Relaxed structures: Pna21 MgGeN2(010) on I-4 Cu2ZnSnS4(100)

2 cells of MgGeN2(010) on 1 of Cu2ZnSnS4(100), with [100] along [010]; the film is strained by +4.3% and −1.7% in the plane and −0.4% along its normal. The learned potential PET-MAD placed the film on the substrate, for up to three pairs of terminations. DFT then relaxed up to 6 Å on each side of the interface, with the rest of the substrate held and the rest of the film rigid, and the same atoms of each slab alone.

The interface (18 Cu, 24 Ge, 24 Mg, 48 N, 36 S, 9 Sn and 9 Zn atoms), relaxed in r2SCAN+rVV10:
168
Lattice="5.3958 0 0 0 10.7689 0 0 0 57.6" pbc="T T F"
S 1.843 4.797 7.188
S 3.369 6.274 7.292
Sn 2.123 8.341 8.402
Zn 5.387 5.524 8.578
Cu 2.264 3.329 8.778
Cu 0.347 10.395 9.168
S 1.499 1.409 9.711
S 4.068 4.079 9.863
S 4.008 9.297 9.876
S 1.252 6.74 10.086
Cu 2.706 5.37 11.181
Zn 2.773 10.751 11.174
Sn 0.036 2.68 11.266
Cu 5.345 8.118 11.329
S 4.066 6.667 12.533
S 1.294 9.521 12.543
S 1.458 4.083 12.642
S 4.011 1.289 12.659
Cu 0 0 13.938
Cu 2.698 2.692 13.938
Zn 0 5.385 13.938
Sn 2.698 8.077 13.938
S 1.393 1.3 15.209
S 3.968 4.085 15.243
S 4.125 9.469 15.331
S 1.305 6.684 15.366
Zn 2.698 0 16.636
Sn 0 2.692 16.636
Cu 2.698 5.385 16.636
Cu 0 8.077 16.636
S 4.091 6.684 17.907
S 1.27 9.469 17.941
S 1.428 4.085 18.029
S 4.003 1.3 18.064
Cu 0 0 19.334
Cu 2.698 2.692 19.334
Zn 0 5.385 19.334
Sn 2.698 8.077 19.334
S 1.393 1.3 20.605
S 3.968 4.085 20.639
S 4.125 9.469 20.727
S 1.305 6.684 20.762
Zn 2.698 0 22.032
Sn 0 2.692 22.032
Cu 2.698 5.385 22.032
Cu 0 8.077 22.032
S 4.091 6.684 23.302
S 1.27 9.469 23.337
S 1.428 4.085 23.425
S 4.003 1.3 23.459
Cu 0 0 24.73
Cu 2.698 2.692 24.73
Zn 0 5.385 24.73
Sn 2.698 8.077 24.73
S 1.411 1.261 26.009
S 3.955 4.072 26.044
S 1.239 6.726 26.128
S 4.093 9.543 26.119
Sn 5.354 2.605 27.404
Cu 2.555 5.319 27.359
Cu 0.084 8.206 27.445
Zn 2.559 10.66 27.517
S 3.792 6.971 28.412
S 1.417 3.915 28.774
S 4.055 1.176 28.963
S 1.321 9.405 28.961
Zn 5.222 5.473 29.215
Sn 3.514 8.659 30.271
Cu 5.3 10.708 30.476
Cu 3.391 2.186 30.813
S 3.97 4.375 30.831
S 0.722 6.619 30.946
Mg 0.75 3.401 32.113
N 0.955 10.577 32.129
N 1.16 5.461 32.22
Ge 2.951 5.824 32.341
N 3.011 7.724 32.348
Mg 1.001 8.556 32.31
Ge 2.596 0.491 32.364
N 2.558 2.343 32.566
Mg 0.021 0.52 33.821
N 3.519 10.459 33.761
Ge 3.544 3.204 33.936
N 3.572 5.088 33.898
Mg 0.083 5.915 33.947
Ge 3.656 8.582 33.889
N 5.317 2.657 33.968
N 0.011 8.021 34.057
N 2.632 2.632 35.447
N 2.687 8.039 35.4
Mg 2.733 0.499 35.544
Ge 0.864 3.207 35.522
Mg 2.732 5.906 35.581
Ge 0.917 8.623 35.557
N 0.805 10.506 35.648
N 0.831 5.093 35.681
N 0.162 2.412 37.054
N 0.191 7.802 37.066
Ge 0.098 0.526 37.184
Mg 3.652 3.197 37.177
Ge 0.098 5.911 37.184
Mg 3.652 8.581 37.177
N 3.72 5.343 37.3
N 3.72 10.727 37.3
N 1.023 5.343 38.709
N 1.023 10.727 38.709
Ge 2.797 0.526 38.826
Mg 0.953 3.196 38.833
Ge 2.797 5.91 38.826
Mg 0.953 8.581 38.833
N 2.882 2.412 38.941
N 2.882 7.796 38.941
N 3.521 5.109 40.346
N 3.521 10.493 40.346
Mg 0.041 0.51 40.464
Ge 3.582 3.222 40.465
Mg 0.041 5.895 40.464
Ge 3.582 8.606 40.465
N 5.349 2.661 40.589
N 5.349 8.045 40.589
N 2.652 2.66 41.987
N 2.652 8.044 41.987
Mg 2.738 0.51 42.11
Ge 0.885 3.224 42.11
Mg 2.738 5.894 42.11
Ge 0.885 8.608 42.11
N 0.822 5.11 42.227
N 0.822 10.495 42.227
N 0.184 2.413 43.633
N 0.184 7.797 43.633
Ge 0.098 0.526 43.748
Mg 3.652 3.197 43.742
Ge 0.098 5.911 43.748
Mg 3.652 8.581 43.742
N 3.72 5.343 43.864
N 3.72 10.727 43.864
N 1.023 5.343 45.273
N 1.023 10.727 45.273
Ge 2.797 0.526 45.39
Mg 0.953 3.196 45.397
Ge 2.797 5.91 45.39
Mg 0.953 8.581 45.397
N 2.882 2.412 45.505
N 2.882 7.796 45.505
N 3.507 5.109 46.914
N 3.507 10.493 46.914
Mg 0.033 0.503 46.989
Ge 3.587 3.222 47.026
Mg 0.033 5.888 46.989
Ge 3.587 8.607 47.026
N 5.357 2.648 47.143
N 5.357 8.033 47.143
N 2.664 2.656 48.56
N 2.664 8.04 48.56
Mg 2.703 0.516 48.725
Ge 0.898 3.195 48.67
Mg 2.703 5.901 48.725
Ge 0.898 8.579 48.67
N 0.843 5.082 48.778
N 0.843 10.467 48.778
Ge 5.227 0.605 50.007
Ge 5.227 5.989 50.007
N 0.128 2.375 50.142
N 0.128 7.76 50.142
Mg 3.706 3.304 50.261
Mg 3.706 8.688 50.261
N 3.688 5.303 50.438
N 3.688 10.688 50.438

The strained slab of Pna21 MgGeN2(010) alone (24 Ge, 24 Mg and 48 N atoms), relaxed in r2SCAN+rVV10:
96
Lattice="5.3958 0 0 0 10.7689 0 0 0 32" pbc="T T F"
N 0.955 5.306 6.844
N 0.955 10.691 6.844
Mg 0.964 3.301 7.01
Mg 0.964 8.685 7.01
N 2.786 2.383 7.149
N 2.786 7.767 7.148
Ge 2.497 0.608 7.271
Ge 2.497 5.993 7.271
N 3.512 5.093 8.508
N 3.512 10.477 8.508
Mg 5.375 0.522 8.555
Ge 3.562 3.205 8.613
Mg 5.375 5.906 8.555
Ge 3.562 8.589 8.612
N 5.33 2.656 8.723
N 5.33 8.04 8.723
N 2.632 2.657 10.147
N 2.632 8.041 10.147
Mg 2.701 0.513 10.288
Ge 0.86 3.23 10.254
Mg 2.701 5.897 10.288
Ge 0.86 8.615 10.254
N 0.778 5.119 10.369
N 0.778 10.504 10.369
N 0.146 2.423 11.776
N 0.146 7.807 11.775
Ge 0.069 0.534 11.897
Mg 3.623 3.204 11.89
Ge 0.069 5.918 11.897
Mg 3.623 8.589 11.89
N 3.692 5.35 12.012
N 3.692 10.735 12.012
N 0.995 5.35 13.421
N 0.995 10.735 13.421
Ge 2.768 0.534 13.539
Mg 0.925 3.204 13.545
Ge 2.768 5.918 13.539
Mg 0.925 8.588 13.545
N 2.853 2.42 13.654
N 2.853 7.804 13.654
N 3.492 5.117 15.059
N 3.492 10.501 15.059
Mg 0.012 0.518 15.177
Ge 3.554 3.23 15.177
Mg 0.012 5.903 15.177
Ge 3.554 8.614 15.177
N 5.321 2.668 15.301
N 5.321 8.053 15.301
N 2.623 2.668 16.699
N 2.623 8.052 16.699
Mg 2.709 0.517 16.822
Ge 0.857 3.231 16.822
Mg 2.709 5.902 16.822
Ge 0.857 8.616 16.822
N 0.794 5.118 16.94
N 0.794 10.502 16.94
N 0.156 2.421 18.346
N 0.156 7.805 18.346
Ge 0.069 0.534 18.461
Mg 3.623 3.204 18.454
Ge 0.069 5.918 18.461
Mg 3.623 8.589 18.454
N 3.692 5.35 18.576
N 3.692 10.735 18.576
N 0.995 5.35 19.985
N 0.995 10.735 19.985
Ge 2.768 0.534 20.103
Mg 0.925 3.204 20.11
Ge 2.768 5.918 20.103
Mg 0.925 8.588 20.11
N 2.853 2.42 20.218
N 2.853 7.804 20.218
N 3.478 5.116 21.626
N 3.478 10.501 21.626
Mg 0.004 0.511 21.701
Ge 3.558 3.23 21.739
Mg 0.004 5.896 21.701
Ge 3.558 8.614 21.739
N 5.329 2.656 21.855
N 5.329 8.04 21.855
N 2.636 2.663 23.272
N 2.636 8.048 23.272
Mg 2.675 0.524 23.437
Ge 0.869 3.203 23.383
Mg 2.675 5.909 23.437
Ge 0.869 8.587 23.383
N 0.815 5.09 23.491
N 0.815 10.475 23.491
Ge 5.198 0.613 24.719
Ge 5.198 5.997 24.719
N 0.1 2.383 24.855
N 0.1 7.768 24.855
Mg 3.677 3.312 24.974
Mg 3.677 8.696 24.974
N 3.66 5.311 25.15
N 3.66 10.695 25.15

The strained slab of Pna21 MgGeN2(010) alone (24 Ge, 24 Mg and 48 N atoms), relaxed in r2SCAN+rVV10:
96
Lattice="5.3958 0 0 0 10.7689 0 0 0 32" pbc="T T F"
N 0.271 1.078 6.867
N 0.271 6.462 6.867
Mg 2.085 0.246 7.016
Mg 2.086 5.631 7.016
N 2.085 3.604 7.144
N 2.085 8.988 7.144
Ge 0.489 2.757 7.254
Ge 0.489 8.141 7.254
N 4.787 3.579 8.483
N 4.787 8.964 8.483
Mg 4.862 0.299 8.572
Ge 3.034 2.98 8.611
Mg 4.862 5.684 8.572
Ge 3.034 8.364 8.611
N 2.957 1.094 8.727
N 2.957 6.478 8.727
N 2.321 3.786 10.148
N 2.321 9.17 10.148
Ge 2.232 0.292 10.253
Mg 0.395 3.009 10.277
Ge 2.233 5.676 10.253
Mg 0.395 8.393 10.277
N 0.457 0.861 10.372
N 0.457 6.246 10.372
N 3.159 0.867 11.776
N 3.159 6.252 11.776
Ge 4.93 0.299 11.899
Mg 3.086 3.013 11.906
Ge 4.93 5.683 11.899
Mg 3.086 8.397 11.906
N 5.014 3.797 12.014
N 5.014 9.182 12.014
N 0.258 1.1 13.419
N 0.258 6.485 13.419
Mg 2.173 0.314 13.537
Ge 0.319 2.987 13.538
Mg 2.173 5.699 13.537
Ge 0.319 8.372 13.538
N 2.086 3.549 13.662
N 2.086 8.933 13.662
N 4.784 3.549 15.06
N 4.784 8.934 15.06
Mg 4.87 0.315 15.182
Ge 3.018 2.986 15.183
Mg 4.87 5.699 15.182
Ge 3.018 8.37 15.183
N 2.955 1.099 15.3
N 2.955 6.483 15.3
N 2.317 3.796 16.706
N 2.317 9.181 16.706
Ge 2.23 0.299 16.821
Mg 0.388 3.013 16.815
Ge 2.23 5.683 16.821
Mg 0.388 8.397 16.815
N 0.457 0.867 16.937
N 0.457 6.251 16.937
N 3.156 0.867 18.346
N 3.156 6.251 18.346
Ge 4.93 0.299 18.463
Mg 3.086 3.013 18.47
Ge 4.93 5.683 18.463
Mg 3.086 8.397 18.47
N 5.014 3.797 18.578
N 5.014 9.182 18.578
N 0.258 1.1 19.983
N 0.258 6.485 19.983
Mg 2.173 0.314 20.102
Ge 0.319 2.987 20.102
Mg 2.173 5.699 20.102
Ge 0.319 8.372 20.102
N 2.086 3.549 20.226
N 2.086 8.933 20.226
N 4.789 3.55 21.626
N 4.789 8.935 21.626
Mg 4.86 0.317 21.712
Ge 3.017 2.982 21.742
Mg 4.86 5.701 21.712
Ge 3.017 8.366 21.742
N 2.934 1.093 21.86
N 2.934 6.478 21.86
N 2.302 3.785 23.273
N 2.302 9.17 23.273
Ge 2.218 0.284 23.392
Mg 0.396 2.984 23.417
Ge 2.218 5.669 23.392
Mg 0.396 8.368 23.417
N 0.462 0.878 23.515
N 0.462 6.263 23.515
Ge 4.759 0.05 24.73
Ge 4.759 5.434 24.73
N 3.17 0.896 24.862
N 3.17 6.281 24.862
Mg 3.181 2.925 24.975
Mg 3.181 8.309 24.975
N 4.991 3.761 25.125
N 4.991 9.146 25.125

The interface (18 Cu, 24 Ge, 24 Mg, 48 N, 36 S, 9 Sn and 9 Zn atoms), relaxed in r2SCAN+rVV10:
168
Lattice="5.3958 0 0 0 10.7689 0 0 0 57.6" pbc="T T F"
S 1.429 9.623 6.686
S 3.938 6.584 6.75
Sn 2.661 8.156 7.999
Zn 5.148 5.97 8.45
Cu 0.255 10.191 8.392
Cu 2.686 2.675 9.217
S 1.24 1.166 9.543
S 4.138 4.163 9.596
S 1.423 6.748 9.693
S 4.058 9.38 9.674
Cu 2.729 5.372 10.97
Cu 0.019 8.05 10.954
Zn 2.709 10.719 10.968
Sn 0.029 2.676 11.059
S 4.102 6.687 12.27
S 1.262 9.462 12.308
S 3.975 1.28 12.433
S 1.463 4.11 12.404
Cu 0 0 13.696
Cu 2.698 2.692 13.696
Zn 0 5.385 13.696
Sn 2.698 8.077 13.696
S 1.393 1.3 14.967
S 3.968 4.085 15.002
S 1.305 6.684 15.124
S 4.125 9.469 15.089
Zn 2.698 0 16.394
Sn 0 2.692 16.394
Cu 2.698 5.385 16.394
Cu 0 8.077 16.394
S 4.091 6.684 17.665
S 1.27 9.469 17.699
S 4.003 1.3 17.822
S 1.428 4.085 17.787
Cu 0 0 19.092
Cu 2.698 2.692 19.092
Zn 0 5.385 19.092
Sn 2.698 8.077 19.092
S 1.393 1.3 20.363
S 3.968 4.085 20.397
S 1.305 6.684 20.52
S 4.125 9.469 20.485
Zn 2.698 0 21.79
Sn 0 2.692 21.79
Cu 2.698 5.385 21.79
Cu 0 8.077 21.79
S 4.091 6.684 23.061
S 1.27 9.469 23.095
S 4.003 1.3 23.218
S 1.428 4.085 23.183
Cu 0 0 24.488
Cu 2.698 2.692 24.488
Zn 0 5.385 24.488
Sn 2.698 8.077 24.488
S 1.404 1.275 25.732
S 3.969 4.078 25.811
S 1.264 6.697 25.914
S 4.165 9.48 25.854
Zn 2.791 0.045 27.165
Sn 5.35 2.591 27.168
Cu 2.659 5.348 27.196
Cu 5.384 8.09 27.279
S 3.769 6.925 28.371
S 1.419 9.497 28.443
S 1.383 3.966 28.59
S 3.841 1.473 28.69
Zn 0.068 5.779 29.073
Cu 5.162 10.663 29.315
Sn 2.48 8.352 30.409
Cu 1.895 3.66 30.736
S 1.39 6.225 30.82
S 4.908 9.032 30.859
N 2.371 9.023 32.51
N 2.394 3.564 32.558
Mg 2.37 0.293 32.737
N 4.223 1.146 32.924
Mg 2.393 5.641 32.852
Ge 4.104 8.426 32.883
Ge 3.983 2.908 33.004
N 4.136 6.617 33.035
Mg 1.393 3.023 34.337
N 4.908 3.852 34.254
Mg 1.42 8.397 34.287
N 4.916 9.241 34.317
Ge 5.004 0.335 34.402
Ge 4.966 5.769 34.402
N 1.38 0.895 34.485
N 1.346 6.266 34.539
N 4.067 0.905 35.921
Ge 2.3 0.309 36.024
N 4.05 6.247 35.964
Mg 4.123 3.041 36.064
N 2.193 3.803 36.131
Ge 2.278 5.7 36.052
Mg 4.126 8.395 36.05
N 2.203 9.187 36.123
N 1.577 1.114 37.543
N 1.568 6.502 37.569
Mg 5.052 0.333 37.664
Ge 1.498 3.004 37.671
Mg 5.052 5.718 37.664
Ge 1.498 8.388 37.671
N 5.121 3.572 37.786
N 5.121 8.956 37.786
N 2.424 3.572 39.195
N 2.424 8.956 39.195
Mg 2.353 0.334 39.319
Ge 4.197 3.004 39.313
Mg 2.353 5.718 39.319
Ge 4.197 8.388 39.313
N 4.282 1.118 39.428
N 4.282 6.502 39.428
N 4.921 3.805 40.833
N 4.921 9.19 40.833
Ge 4.983 0.308 40.952
Mg 1.441 3.019 40.951
Ge 4.983 5.692 40.952
Mg 1.441 8.404 40.951
N 1.354 0.869 41.076
N 1.354 6.254 41.076
N 4.052 0.87 42.473
N 4.052 6.254 42.473
Ge 2.285 0.306 42.596
Mg 4.138 3.02 42.596
Ge 2.285 5.691 42.596
Mg 4.138 8.405 42.596
N 2.223 3.804 42.714
N 2.223 9.188 42.714
N 1.584 1.117 44.12
N 1.584 6.501 44.12
Mg 5.052 0.333 44.228
Ge 1.498 3.004 44.235
Mg 5.052 5.718 44.228
Ge 1.498 8.388 44.235
N 5.121 3.572 44.35
N 5.121 8.956 44.35
N 2.424 3.572 45.76
N 2.424 8.956 45.76
Mg 2.353 0.334 45.884
Ge 4.197 3.004 45.877
Mg 2.353 5.718 45.884
Ge 4.197 8.388 45.877
N 4.282 1.118 45.992
N 4.282 6.502 45.992
N 4.907 3.806 47.401
N 4.907 9.19 47.401
Ge 4.987 0.308 47.513
Mg 1.433 3.026 47.475
Ge 4.987 5.692 47.513
Mg 1.433 8.411 47.475
N 1.362 0.882 47.63
N 1.362 6.266 47.63
N 4.064 0.874 49.046
N 4.064 6.259 49.046
Ge 2.298 0.335 49.157
Mg 4.104 3.014 49.212
Ge 2.298 5.719 49.157
Mg 4.104 8.398 49.212
N 2.243 3.832 49.265
N 2.243 9.216 49.265
Ge 1.231 2.925 50.494
Ge 1.231 8.309 50.494
N 1.528 1.154 50.629
N 1.528 6.539 50.629
Mg 5.106 0.226 50.748
Mg 5.106 5.611 50.748
N 5.089 3.611 50.925
N 5.089 8.995 50.925
